Relaxed structures from a DFT study of these cases:
- a regular C-C bond with added F near the interface of SiO2 on the polar faces of 4H-SiC (model 4)
- a regular C-C bond near the interface of SiO2 on the polar faces of 4H-SiC (model 4)

They can include metastable forms and reference structures, such as a clean host or a free molecule. Learned potentials proposed many of the starting structures, and made any amorphous part.

A periodic cell (C92FH8O62Si118, charge -1), relaxed in HSE06:
281
Lattice="11.0972 0 0 -0.4268 11.089 0 -0.2095 -0.4619 25.8273" pbc="T T T"
C 10.217 9.214 0.552
C 1.645 0.397 0.727
C 9.738 1.13 0.73
C 6.713 1.928 0.708
C 0.765 3.334 0.727
C 8.888 4.124 0.672
C 7.178 9.97 0.674
C 3.77 2.581 0.846
C 5.921 4.722 0.821
C 2.945 5.541 0.792
C -0.042 6.286 0.774
C 8.045 7.038 0.809
C 5.069 7.744 0.841
C 2.187 8.568 0.776
C 4.182 10.672 0.761
Si 6.319 0.16 1.266
Si 8.451 2.378 1.315
Si 1.681 6.797 1.319
Si 9.77 7.527 1.319
Si 0.803 9.749 1.318
Si 8.921 10.462 1.257
Si 3.349 0.847 1.389
Si 0.351 1.613 1.356
Si 2.479 3.824 1.37
Si 10.597 4.575 1.356
Si 7.627 5.311 1.39
Si 4.645 6.013 1.376
Si 6.77 8.249 1.391
Si 5.445 3.065 1.533
Si 3.841 8.978 1.532
C 6.349 0.138 3.2
C 0.36 1.608 3.241
C 8.469 2.358 3.222
C 10.601 4.568 3.245
C 1.66 6.801 3.228
C 9.762 7.534 3.223
C 0.791 9.734 3.219
C 8.909 10.469 3.181
C 3.352 0.855 3.274
C 2.488 3.822 3.264
C 7.622 5.303 3.274
C 4.653 6.027 3.273
C 6.773 8.269 3.271
C 5.474 3.069 3.363
C 3.807 8.996 3.361
Si 9.747 1.112 3.844
Si 1.638 0.371 3.87
Si 6.777 1.842 3.892
Si 3.755 2.583 3.917
Si 0.779 3.334 3.874
Si 8.901 4.071 3.88
Si 5.922 4.809 3.918
Si 2.929 5.553 3.87
Si -0.056 6.302 3.852
Si 8.059 7.036 3.876
Si 5.083 7.753 3.92
Si 2.072 8.509 3.889
Si 10.18 9.249 3.852
Si 7.2 9.997 3.85
Si 4.227 10.738 3.9
C 9.744 1.114 5.739
C -0.066 6.296 5.739
C 10.175 9.256 5.739
C 7.194 9.998 5.744
C 1.638 0.377 5.753
C 6.773 1.848 5.775
C 3.767 2.589 5.784
C 0.778 3.332 5.752
C 8.899 4.067 5.761
C 5.919 4.811 5.786
C 2.923 5.555 5.75
C 8.048 7.033 5.759
C 5.068 7.767 5.786
C 2.064 8.515 5.763
C 4.218 10.738 5.775
Si 11.025 -0.109 6.381
Si 8.048 0.621 6.404
Si 5.062 1.364 6.415
Si 2.057 2.107 6.393
Si 10.174 2.835 6.396
Si 7.198 3.575 6.409
Si 4.202 4.32 6.389
Si 1.211 5.059 6.372
Si 9.324 5.795 6.382
Si 6.34 6.536 6.408
Si 3.35 7.279 6.39
Si 0.355 8.023 6.382
Si 8.468 8.763 6.382
Si 5.493 9.501 6.405
Si 2.501 10.243 6.389
C 1.208 5.06 8.249
C 11.024 -0.1 8.268
C 8.041 0.623 8.295
C 5.059 1.363 8.303
C 2.057 2.119 8.271
C 10.172 2.835 8.294
C 7.195 3.576 8.297
C 4.203 4.317 8.259
C 9.312 5.794 8.265
C 6.323 6.538 8.283
C 3.346 7.28 8.269
C 0.35 8.026 8.267
C 8.46 8.765 8.27
C 5.487 9.504 8.297
C 2.499 10.248 8.272
Si 1.641 0.397 8.885
Si 9.739 1.111 8.935
Si 6.766 1.856 8.936
Si 3.769 2.6 8.893
Si 0.78 3.35 8.913
Si 8.903 4.072 8.927
Si 5.903 4.807 8.901
Si 2.92 5.542 8.871
Si -0.074 6.286 8.87
Si 8.027 7.032 8.883
Si 5.047 7.779 8.914
Si 2.069 8.52 8.882
Si 10.166 9.268 8.887
Si 7.193 9.994 8.936
Si 4.201 10.726 8.936
C 1.642 0.412 10.746
C 2.919 5.532 10.726
C -0.076 6.288 10.728
C 8.016 7.034 10.743
C 2.065 8.521 10.746
C 9.726 1.107 10.835
C 6.763 1.858 10.824
C 3.766 2.599 10.756
C 0.776 3.361 10.802
C 8.905 4.077 10.822
C 5.893 4.801 10.773
C 5.04 7.785 10.798
C 10.166 9.276 10.758
C 7.188 9.998 10.833
C 4.195 10.721 10.836
Si 1.643 6.773 11.317
Si 9.742 7.531 11.31
Si 0.792 9.775 11.347
Si 3.346 0.9 11.42
Si 0.346 1.626 11.399
Si 5.45 3.072 11.422
Si 2.503 3.817 11.426
Si 7.598 5.306 11.394
Si 4.605 6.046 11.376
Si 6.755 8.269 11.43
Si 6.332 0.14 11.48
Si 8.462 2.36 11.487
Si 10.609 4.606 11.479
Si 3.741 8.989 11.478
Si 8.893 10.459 11.513
C 1.669 6.73 13.129
C 9.731 7.53 13.119
C 0.321 1.631 13.246
C 4.588 6.049 13.226
C 0.832 9.828 13.183
C 3.381 1.058 13.323
C 5.285 3.023 13.316
C 2.616 3.7 13.338
C 7.56 5.292 13.261
C 6.76 8.262 13.32
C 6.324 0.148 13.38
C 8.438 2.371 13.412
C 3.716 8.985 13.444
C 10.633 4.637 13.456
C 8.894 10.422 13.52
C 3.764 2.594 13.749
Si 1.649 0.452 13.843
Si 5.799 4.785 13.826
Si 8.087 7.027 13.81
Si 0.822 3.309 13.947
Si 2.908 5.54 13.894
Si -0.006 6.503 13.896
Si 5.071 7.706 13.935
Si 1.88 8.431 13.905
Si 10.336 9.119 13.919
Si 9.754 1.109 13.983
Si 6.693 1.897 14.022
Si 8.855 4.135 13.993
Si 4.158 10.771 13.954
Si 7.106 9.959 14.063
H 3.766 2.601 14.835
C 0.366 8.025 15.114
O 5.692 4.856 15.438
O 8.445 6.972 15.413
O 1.484 0.499 15.485
O 2.764 5.87 15.457
O 5.376 7.466 15.533
O 10.01 1.133 15.617
O 0.678 3.039 15.57
O 8.62 4.358 15.611
O 4.194 10.684 15.593
O 6.815 2.003 15.659
O 6.713 9.915 15.691
Si 0.408 1.54 16.145
H 0.389 8.044 16.195
F 3.027 3.717 16.329
Si 8.435 5.737 16.475
Si 5.578 6.125 16.45
Si 5.391 10.268 16.609
Si 2.868 5.177 17.051
O 7.016 5.988 17.245
Si 6.588 1.949 17.269
O 1.347 5.793 17.424
O 4.303 6.013 17.385
O 9.702 5.724 17.452
O 6.117 0.44 17.561
O 0.538 1.438 17.728
O 5.438 3.006 17.657
O 4.839 9.222 17.742
O 7.902 2.061 18.25
Si -0.017 6.101 18.193
O 3.11 4.364 18.546
O -0.227 7.704 18.487
Si 4.445 3.545 18.848
O -0.564 10.337 19.093
Si 0.248 0.838 19.189
Si 4.568 9.59 19.308
O 3.934 -0.303 19.522
Si 0.011 8.894 19.546
O 3.901 2.235 19.593
O -0.005 5.226 19.583
O 10.092 1.7 19.767
Si 8.479 1.937 19.775
O 5.496 4.317 19.834
O 1.596 9.018 19.767
O 5.969 9.928 19.985
O 1.604 0.951 20.076
Si 3.224 0.958 20.224
O 2.202 6.477 20.234
O 4.027 8.326 20.174
O 7.986 3.321 20.494
Si 2.523 8.009 20.615
O 7.934 0.716 20.712
Si 1.071 5.434 20.745
O 8.263 9.255 20.941
Si 6.512 3.83 20.975
O 10.562 8.409 20.998
Si 7.059 10.303 21.069
O 1.793 4.143 21.418
O 5.852 2.534 21.681
O 8.563 6.731 21.747
O 3.624 1.054 21.814
Si 9.171 8.229 21.769
O 6.601 5.056 22.024
O 0.393 6.148 22.047
O 2.149 8.197 22.202
Si 4.567 2.138 22.546
O 6.541 10.034 22.591
Si 7.522 6.097 22.813
O 3.789 3.502 22.942
Si 2.445 4.361 22.895
Si 1.395 7.003 23.011
O 2.618 5.938 23.303
O 6.655 7.367 23.427
O 9.236 8.553 23.374
Si 6.253 8.937 23.745
O 5.183 1.552 23.942
O 8.301 5.208 23.967
O 4.649 9.026 23.985
O 0.992 1.427 24.134
O 7.653 2.575 24.082
O 10.127 3.244 24.123
O 1.493 3.912 24.101
O -0.007 10.061 24.091
O 2.974 -0.35 24.173
O 0.362 7.466 24.178
Si 10.398 8.67 24.504
Si 8.668 3.739 24.614
Si 1.478 0.004 24.7
Si 0.483 2.847 24.708
Si 6.267 2.295 24.884
Si 3.472 9.624 24.901
O 7.042 9.474 25.061
O 5.742 3.851 25.25
O 2.462 8.334 25.238
H 9.535 0.687 25.459
H 2.766 5.088 25.53
H -0.251 5.812 25.508
H 7.797 6.569 25.548
H 3.631 2.131 25.582
H 4.797 7.291 25.578

A periodic cell (C92FH8O62Si118, net moment 1 μB), relaxed in HSE06:
281
Lattice="11.0972 0 0 -0.4268 11.089 0 -0.2095 -0.4619 25.8273" pbc="T T T"
C 10.212 9.21 0.567
C 1.641 0.391 0.732
C 9.733 1.122 0.734
C 6.706 1.917 0.703
C 0.757 3.328 0.728
C 8.88 4.121 0.664
C 7.171 9.961 0.679
C 3.765 2.572 0.848
C 5.918 4.713 0.821
C 2.941 5.532 0.796
C -0.046 6.28 0.779
C 8.042 7.029 0.809
C 5.066 7.735 0.844
C 2.181 8.562 0.777
C 4.176 10.663 0.764
Si 6.313 0.15 1.268
Si 8.445 2.372 1.311
Si 1.677 6.789 1.323
Si 9.766 7.519 1.325
Si 0.801 9.743 1.326
Si 8.915 10.455 1.265
Si 3.345 0.839 1.393
Si 0.346 1.606 1.359
Si 2.474 3.815 1.371
Si 10.59 4.569 1.356
Si 7.622 5.303 1.391
Si 4.641 6.003 1.378
Si 6.767 8.239 1.394
Si 5.441 3.055 1.533
Si 3.838 8.969 1.534
C 6.347 0.127 3.204
C 0.359 1.597 3.246
C 8.466 2.349 3.222
C 10.599 4.557 3.248
C 1.659 6.79 3.233
C 9.761 7.523 3.23
C 0.791 9.723 3.227
C 8.907 10.459 3.189
C 3.351 0.844 3.279
C 2.486 3.811 3.268
C 7.621 5.292 3.277
C 4.653 6.015 3.277
C 6.772 8.256 3.277
C 5.473 3.058 3.365
C 3.806 8.984 3.365
Si 9.745 1.102 3.846
Si 1.637 0.36 3.874
Si 6.777 1.831 3.893
Si 3.755 2.572 3.919
Si 0.778 3.323 3.877
Si 8.9 4.06 3.882
Si 5.922 4.797 3.921
Si 2.928 5.541 3.873
Si -0.057 6.29 3.856
Si 8.058 7.024 3.881
Si 5.082 7.74 3.923
Si 2.071 8.497 3.893
Si 10.179 9.238 3.857
Si 7.199 9.985 3.854
Si 4.226 10.725 3.903
C 9.746 1.101 5.745
C -0.063 6.282 5.747
C 10.177 9.241 5.748
C 1.64 0.363 5.761
C 6.776 1.835 5.78
C 3.77 2.575 5.79
C 0.78 3.319 5.76
C 8.901 4.054 5.768
C 5.921 4.797 5.793
C 2.925 5.541 5.758
C 8.051 7.018 5.768
C 5.071 7.752 5.793
C 2.066 8.5 5.772
C 7.196 9.983 5.752
C 4.219 10.722 5.782
Si 8.05 0.607 6.406
Si 5.066 1.35 6.416
Si 2.06 2.093 6.396
Si 10.176 2.821 6.398
Si 7.201 3.561 6.413
Si 4.205 4.306 6.393
Si 1.214 5.045 6.377
Si 9.329 5.781 6.388
Si 6.344 6.521 6.413
Si 3.353 7.264 6.394
Si 0.358 8.007 6.388
Si 8.471 8.748 6.386
Si 5.495 9.485 6.409
Si 2.503 10.227 6.394
Si 10.6 10.965 6.384
C -0.068 -0.117 8.275
C 8.046 0.608 8.302
C 5.066 1.344 8.307
C 2.064 2.101 8.279
C 10.176 2.819 8.301
C 7.201 3.561 8.309
C 4.21 4.3 8.271
C 1.215 5.044 8.26
C 9.322 5.779 8.278
C 6.33 6.521 8.295
C 3.352 7.262 8.278
C 0.356 8.007 8.28
C 8.465 8.746 8.278
C 5.492 9.485 8.307
C 2.504 10.228 8.283
Si 1.646 0.379 8.886
Si 9.744 1.094 8.936
Si 6.771 1.84 8.939
Si 3.778 2.58 8.892
Si 0.784 3.332 8.912
Si 8.91 4.058 8.934
Si 5.909 4.79 8.909
Si 2.927 5.526 8.877
Si -0.064 6.268 8.883
Si 8.035 7.014 8.89
Si 5.053 7.76 8.919
Si 2.075 8.497 8.89
Si 10.171 9.25 8.89
Si 7.2 9.978 8.936
Si 4.207 10.709 8.937
C 2.931 5.512 10.742
C 1.649 0.391 10.754
C 9.735 1.09 10.841
C 6.77 1.841 10.836
C 3.781 2.573 10.762
C 0.781 3.34 10.806
C 8.914 4.063 10.837
C 5.901 4.785 10.791
C -0.059 6.266 10.755
C 8.027 7.011 10.757
C 5.047 7.763 10.814
C 2.075 8.492 10.766
C 10.174 9.255 10.766
C 7.199 9.98 10.839
C 4.204 10.703 10.845
Si 1.66 6.745 11.348
Si 9.753 7.51 11.319
Si 0.8 9.75 11.343
Si 3.351 0.875 11.421
Si 0.354 1.606 11.4
Si 5.463 3.059 11.434
Si 2.512 3.788 11.403
Si 7.604 5.285 11.412
Si 4.616 6.025 11.392
Si 6.767 8.25 11.426
Si 6.343 0.12 11.478
Si 8.473 2.346 11.487
Si 10.62 4.581 11.494
Si 3.751 8.974 11.48
Si 8.906 10.444 11.514
C 9.747 7.506 13.133
C 1.701 6.684 13.189
C 0.845 9.797 13.177
C 0.334 1.611 13.251
C 2.651 3.64 13.323
C 7.561 5.269 13.293
C 4.595 6.029 13.262
C 6.774 8.243 13.315
C 6.339 0.123 13.381
C 3.391 1.057 13.366
C 8.446 2.361 13.406
C 5.272 3.001 13.372
C 10.656 4.604 13.495
C 3.726 8.981 13.458
C 8.914 10.411 13.536
C 3.77 2.571 13.598
Si 1.638 0.416 13.85
Si 8.096 7.011 13.811
Si 5.802 4.771 13.892
Si 2.935 5.446 13.878
Si 0.001 6.477 13.922
Si 5.084 7.707 13.924
Si 1.893 8.42 13.912
Si 10.348 9.102 13.924
Si 9.763 1.111 13.99
Si 6.715 1.864 14.015
Si 0.863 3.268 13.961
Si 8.863 4.114 14.017
Si 4.18 10.764 13.957
Si 7.129 9.936 14.053
C 0.379 8.014 15.13
O 8.437 6.982 15.419
O 1.395 0.374 15.481
O 5.654 4.906 15.516
O 2.809 5.426 15.506
O 5.365 7.506 15.535
O 10.018 1.228 15.616
O 6.916 1.927 15.641
O 0.875 2.988 15.594
O 8.612 4.361 15.64
O 4.223 10.692 15.623
O 6.736 9.865 15.679
Si 0.439 1.517 16.164
H 0.383 8.073 16.21
H 3.682 0.716 16.462
Si 8.456 5.755 16.483
Si 5.605 6.21 16.495
Si 5.447 10.218 16.622
F 3.324 1.424 16.963
Si 2.899 5.487 17.117
Si 6.741 1.863 17.247
O 7.041 6.036 17.278
O 9.779 5.761 17.397
O 1.442 6.089 17.527
O 4.298 6.28 17.451
O 6.226 0.377 17.564
O 5.607 2.927 17.634
O 0.491 1.443 17.748
O 4.847 9.212 17.759
O 3.215 4.128 17.927
O 8.046 1.983 18.213
Si -0.022 6.217 18.23
O -0.336 7.775 18.565
Si 4.492 3.45 18.671
Si 0.235 0.882 19.23
O 10.503 10.387 19.16
Si 4.576 9.621 19.323
O 3.951 -0.255 19.491
O 3.809 2.32 19.552
O 0.04 5.255 19.551
Si -0.016 8.956 19.622
O 5.392 4.354 19.703
O 10.117 1.769 19.847
Si 8.499 1.958 19.785
O 1.583 9.014 19.767
O 5.972 9.965 19.999
O 1.605 0.971 20.088
Si 3.22 0.995 20.196
O 2.242 6.472 20.238
O 4.021 8.364 20.186
O 7.908 3.367 20.371
Si 2.524 8.022 20.627
O 7.936 0.755 20.732
Si 1.074 5.462 20.76
Si 6.44 3.897 20.859
O 8.261 9.284 20.959
O 10.573 8.482 21.085
Si 7.06 10.338 21.092
O 1.787 4.161 21.41
O 5.81 2.611 21.605
O 8.576 6.758 21.747
O 3.64 1.093 21.774
Si 9.159 8.264 21.811
O 6.565 5.138 21.885
O 0.383 6.184 22.033
O 2.144 8.207 22.206
Si 4.571 2.179 22.52
O 6.532 10.06 22.605
Si 7.492 6.109 22.765
O 3.785 3.531 22.939
Si 2.433 4.371 22.9
Si 1.38 7.023 23.026
O 2.593 5.948 23.307
O 6.633 7.378 23.39
O 9.199 8.569 23.415
Si 6.238 8.943 23.745
O 5.197 1.571 23.895
O 8.233 5.182 23.912
O 4.634 9.03 23.977
O 0.972 1.423 24.136
O 7.653 2.556 24.075
O 10.119 3.267 24.116
O 1.482 3.906 24.094
O -0.013 10.057 24.097
O 2.967 -0.344 24.173
O 0.335 7.468 24.18
Si 10.38 8.678 24.527
Si 8.649 3.739 24.598
Si 1.469 0.004 24.704
Si 0.468 2.845 24.708
Si 6.266 2.287 24.878
Si 3.461 9.624 24.902
O 7.027 9.457 25.066
O 5.743 3.842 25.249
O 2.449 8.333 25.235
H 9.533 0.674 25.462
H 2.763 5.079 25.533
H -0.256 5.806 25.512
H 7.795 6.56 25.546
H 3.626 2.12 25.583
H 4.794 7.283 25.58

A periodic cell (C92FH8O62Si118, charge +1), relaxed in HSE06:
281
Lattice="11.0972 0 0 -0.4268 11.089 0 -0.2095 -0.4619 25.8273" pbc="T T T"
C 10.215 9.209 0.567
C 1.644 0.39 0.733
C 9.737 1.122 0.736
C 6.71 1.918 0.706
C 0.761 3.328 0.73
C 8.884 4.121 0.667
C 7.174 9.961 0.68
C 5.921 4.713 0.824
C 2.944 5.532 0.798
C -0.043 6.28 0.781
C 8.045 7.029 0.812
C 5.068 7.735 0.847
C 2.184 8.562 0.778
C 4.179 10.663 0.765
C 3.768 2.572 0.851
Si 6.316 0.15 1.266
Si 8.449 2.372 1.31
Si 1.68 6.79 1.321
Si 9.769 7.519 1.325
Si 0.803 9.743 1.324
Si 8.918 10.455 1.263
Si 3.348 0.839 1.392
Si 0.349 1.606 1.358
Si 2.477 3.815 1.37
Si 10.593 4.569 1.355
Si 7.626 5.303 1.391
Si 4.645 6.003 1.377
Si 6.769 8.239 1.394
Si 5.444 3.055 1.533
Si 3.84 8.969 1.533
C 6.35 0.127 3.207
C 0.362 1.597 3.249
C 8.47 2.349 3.225
C 1.662 6.79 3.236
C 9.764 7.524 3.233
C 0.793 9.723 3.229
C 8.91 10.459 3.192
C 3.353 0.844 3.282
C 2.489 3.812 3.271
C 10.601 4.557 3.251
C 7.624 5.293 3.28
C 4.655 6.016 3.28
C 6.775 8.257 3.28
C 5.476 3.059 3.368
C 3.808 8.984 3.367
Si 9.748 1.102 3.844
Si 1.64 0.36 3.871
Si 6.78 1.831 3.89
Si 3.757 2.572 3.916
Si 0.781 3.324 3.874
Si 8.903 4.061 3.88
Si 5.925 4.797 3.918
Si 2.93 5.542 3.869
Si -0.054 6.291 3.854
Si 8.061 7.024 3.88
Si 5.085 7.741 3.921
Si 2.074 8.498 3.891
Si 10.182 9.238 3.855
Si 7.202 9.985 3.853
Si 4.229 10.725 3.899
C 1.642 0.363 5.763
C 9.748 1.102 5.75
C 6.779 1.836 5.783
C 3.773 2.576 5.794
C 0.782 3.32 5.762
C 8.903 4.054 5.772
C 5.925 4.798 5.796
C 2.927 5.542 5.76
C -0.061 6.283 5.751
C 8.053 7.019 5.772
C 5.073 7.753 5.798
C 2.069 8.501 5.776
C 10.18 9.242 5.753
C 7.198 9.984 5.757
C 4.221 10.722 5.784
Si 8.052 0.608 6.404
Si 5.07 1.349 6.408
Si 2.06 2.093 6.389
Si 10.178 2.822 6.396
Si 7.204 3.562 6.41
Si 4.208 4.309 6.386
Si 1.216 5.047 6.373
Si 9.331 5.782 6.387
Si 6.346 6.522 6.411
Si 3.355 7.265 6.392
Si 0.359 8.008 6.386
Si 8.473 8.749 6.385
Si 5.498 9.486 6.406
Si 2.505 10.227 6.39
Si 10.603 10.965 6.382
C -0.067 -0.117 8.282
C 8.047 0.61 8.308
C 5.07 1.344 8.307
C 2.063 2.101 8.278
C 10.179 2.82 8.307
C 7.203 3.563 8.313
C 4.212 4.304 8.27
C 1.217 5.045 8.264
C 9.325 5.78 8.283
C 6.332 6.522 8.301
C 3.354 7.263 8.284
C 0.358 8.008 8.284
C 8.467 8.748 8.283
C 5.494 9.487 8.313
C 2.505 10.229 8.287
Si 1.648 0.379 8.88
Si 9.746 1.095 8.935
Si 6.774 1.842 8.932
Si 3.78 2.581 8.863
Si 0.786 3.335 8.906
Si 8.913 4.061 8.932
Si 5.912 4.792 8.902
Si 2.928 5.527 8.87
Si -0.063 6.27 8.882
Si 8.039 7.015 8.89
Si 5.055 7.762 8.917
Si 2.075 8.497 8.889
Si 10.172 9.25 8.891
Si 7.203 9.978 8.934
Si 4.208 10.71 8.929
C 3.782 2.575 10.739
C 1.65 0.392 10.763
C 9.734 1.091 10.845
C 6.769 1.845 10.847
C 0.786 3.341 10.819
C 8.918 4.064 10.842
C 5.902 4.785 10.801
C 2.933 5.512 10.751
C -0.057 6.268 10.759
C 8.029 7.012 10.762
C 5.05 7.767 10.816
C 2.076 8.491 10.77
C 10.176 9.256 10.772
C 7.201 9.982 10.841
C 4.204 10.707 10.856
Si 9.755 7.511 11.323
Si 0.801 9.746 11.347
Si 3.352 0.88 11.38
Si 0.348 1.605 11.4
Si 5.459 3.061 11.394
Si 2.517 3.789 11.366
Si 7.611 5.288 11.414
Si 4.619 6.034 11.391
Si 1.657 6.748 11.352
Si 6.771 8.252 11.429
Si 6.35 0.116 11.478
Si 8.478 2.349 11.492
Si 10.62 4.587 11.497
Si 3.75 8.972 11.48
Si 8.907 10.444 11.517
C 9.751 7.503 13.14
C 1.705 6.68 13.195
C 0.852 9.801 13.184
C 0.324 1.608 13.251
C 2.681 3.613 13.337
C 7.56 5.264 13.295
C 4.598 6.042 13.259
C 6.779 8.245 13.32
C 6.348 0.118 13.379
C 3.403 1.094 13.378
C 8.442 2.36 13.413
C 5.232 2.992 13.389
C 3.772 2.57 13.498
C 10.661 4.603 13.499
C 3.727 8.985 13.457
C 8.916 10.409 13.545
Si 1.621 0.421 13.85
Si 8.099 7.011 13.82
Si 5.799 4.795 13.89
Si 2.951 5.462 13.883
Si 0.004 6.477 13.933
Si 5.092 7.717 13.928
Si 1.897 8.421 13.923
Si 10.35 9.1 13.933
Si 9.758 1.104 14.003
Si 6.721 1.844 14.02
Si 0.845 3.254 13.962
Si 8.862 4.112 14.028
Si 4.202 10.756 13.953
Si 7.136 9.932 14.066
C 0.383 8.015 15.136
O 8.438 6.977 15.425
O 1.42 0.386 15.481
O 5.649 4.905 15.508
O 2.801 5.39 15.5
O 5.373 7.505 15.533
O 10.031 1.219 15.625
O 6.895 1.946 15.637
O 0.867 2.991 15.589
O 8.607 4.358 15.645
O 4.21 10.693 15.612
O 6.725 9.885 15.687
H 3.79 0.941 16.244
Si 0.449 1.518 16.174
H 0.387 8.074 16.217
F 3.508 1.822 16.397
Si 8.455 5.752 16.494
Si 5.602 6.209 16.497
Si 5.431 10.233 16.631
Si 2.887 5.485 17.121
Si 6.733 1.888 17.253
O 7.035 6.03 17.278
O 9.777 5.753 17.401
O 4.285 6.286 17.433
O 1.43 6.091 17.508
O 6.16 0.418 17.552
O 5.651 2.996 17.652
O 0.546 1.435 17.752
O 4.853 9.214 17.757
O 3.211 4.139 17.944
O 8.054 1.953 18.195
Si -0.025 6.213 18.238
O -0.344 7.77 18.564
Si 4.495 3.463 18.678
Si 0.245 0.877 19.235
O 10.513 10.385 19.151
Si 4.574 9.611 19.329
O 3.928 -0.282 19.481
O 3.819 2.259 19.459
O 0.049 5.243 19.547
Si -0.015 8.951 19.622
O 5.354 4.356 19.744
O 10.121 1.774 19.821
Si 8.5 1.951 19.774
O 1.585 8.995 19.757
O 5.965 9.985 19.996
O 1.607 0.97 20.101
Si 3.224 0.982 20.192
O 2.247 6.459 20.227
O 4.027 8.347 20.18
O 7.896 3.363 20.337
Si 2.528 8.008 20.623
O 7.952 0.75 20.727
Si 1.081 5.451 20.759
Si 6.44 3.893 20.866
O 8.252 9.273 20.95
O 10.572 8.487 21.085
Si 7.061 10.336 21.091
O 1.796 4.152 21.41
O 5.824 2.597 21.604
O 8.582 6.754 21.748
O 3.654 1.105 21.759
Si 9.157 8.263 21.81
O 6.579 5.128 21.892
O 0.387 6.179 22.026
O 2.147 8.198 22.2
Si 4.583 2.179 22.523
O 6.535 10.059 22.603
Si 7.5 6.108 22.77
O 3.8 3.533 22.933
Si 2.442 4.367 22.901
Si 1.381 7.017 23.023
O 2.595 5.944 23.305
O 6.637 7.377 23.389
O 9.199 8.573 23.413
Si 6.242 8.941 23.745
O 5.203 1.569 23.899
O 8.239 5.185 23.92
O 4.638 9.029 23.979
O 0.97 1.42 24.137
O 7.658 2.557 24.078
O 10.126 3.273 24.118
O 1.497 3.897 24.096
O -0.007 10.052 24.097
O 2.971 -0.342 24.173
O 0.336 7.463 24.176
Si 10.383 8.675 24.523
Si 8.655 3.741 24.6
Si 1.472 0.002 24.703
Si 0.473 2.844 24.708
Si 6.272 2.287 24.88
Si 3.464 9.624 24.901
O 7.03 9.457 25.067
O 2.45 8.335 25.237
O 5.745 3.841 25.252
H 9.536 0.674 25.464
H 2.766 5.079 25.535
H -0.253 5.807 25.514
H 7.797 6.56 25.55
H 3.629 2.12 25.585
H 4.797 7.283 25.582
